Ca3FeRuS8 (R3m)

Ca3FeRuS8 was derived from Ba3Fe2O8 (R-3m; itself a constructed crystal) by replacing 50% of the Fe by Ru in an ordered pattern, then replacing Ba by Ca, then replacing O by S.

How was it computed?
The geometry is from r2SCAN (VASP, 520 eV cutoff) under symmetry constraints. Values from PBEsol (Quantum ESPRESSO) follow a separate relaxation.

Computing times, on virtual CPUs of a shared Intel Xeon server
Method | k-points | One run
r2SCAN (VASP) | 6×6×6 | not given
r2SCAN (GPAW) | 6×6×6 | 58 min on 8 CPUs
PBEsol (Quantum ESPRESSO) | 6×6×6 | not given
HSE06 (VASP) | 3×3×3 | not given
PBEsol+DMFT (w2dynamics) | 6×6×6 | not given
One run is the wall time to compute the 13-atom cell from scratch, at fixed geometry with those k-points, plus any analysis of its bands, orbitals and charges, which differs between methods. DMFT's k-points and times are for primitive cells, which can have fewer atoms, and one run covers its bands and all the iterations of its loop.

A machine-learned potential finds that this structure, once disturbed, distorts and gains at least 105 meV per atom. r2SCAN tends to overstate a metal's moments. The formation energy's elemental references include the S8 molecule. The density of states is a broadened average over interpolated bands, and can be 20% or more from the value at the Fermi level itself. The spins were started parallel, and another order may lie lower.

Where are the atoms?
The crystal is trigonal (R3m). Its primitive cell in fractional coordinates:
a, b, c = 6.339, 6.339, 9.012 Å; α, β, γ = 110.59°, 110.59°, 60°
S 0.3179 0.3179 0.9538
S 0.6855 0.6855 0.0564
S 0.7387 0.2066 0.6841
S 0.2566 0.8004 0.3135
S 0.7387 0.7387 0.6841
S 0.2566 0.2566 0.3135
S 0.2066 0.7387 0.6841
S 0.8004 0.2566 0.3135
Ru 0.4048 0.4048 0.2145
Fe 0.5987 0.5987 0.7962
Ca 0.9919 0.9919 0.9757
Ca 0.2084 0.2084 0.6253
Ca 0.7951 0.7951 0.3852

What does the calculation predict?
Method | Formation energy (eV/atom) | Spin moment per atom (μB) | Volume per atom (Å³) | Density of states within 0.4 eV of E_F (states/eV per atom)
r2SCAN | −0.981 | 0.29 | 22.04 | 0.35
PBEsol | −0.858 | 0.28 | 20.75 | 0.48

It has no band gap in r2SCAN, and the states at the Fermi level are mainly S p and Ru d. Dynamical mean-field theory (PBEsol+DMFT in w2dynamics; U = 7.2 eV and J = 0.82 eV on Fe d; U = 4.8 eV and J = 0.62 eV on Ru d; a static U of 3 eV on S p) describes the paramagnet at 600 K. Such results depend on U and J, and some true Mott insulators stay metals. The paramagnet is a metal whose carriers scatter off the localised d electrons of Fe, so no mass enhancement is given. It has unscreened d moments of up to 3.3 μB.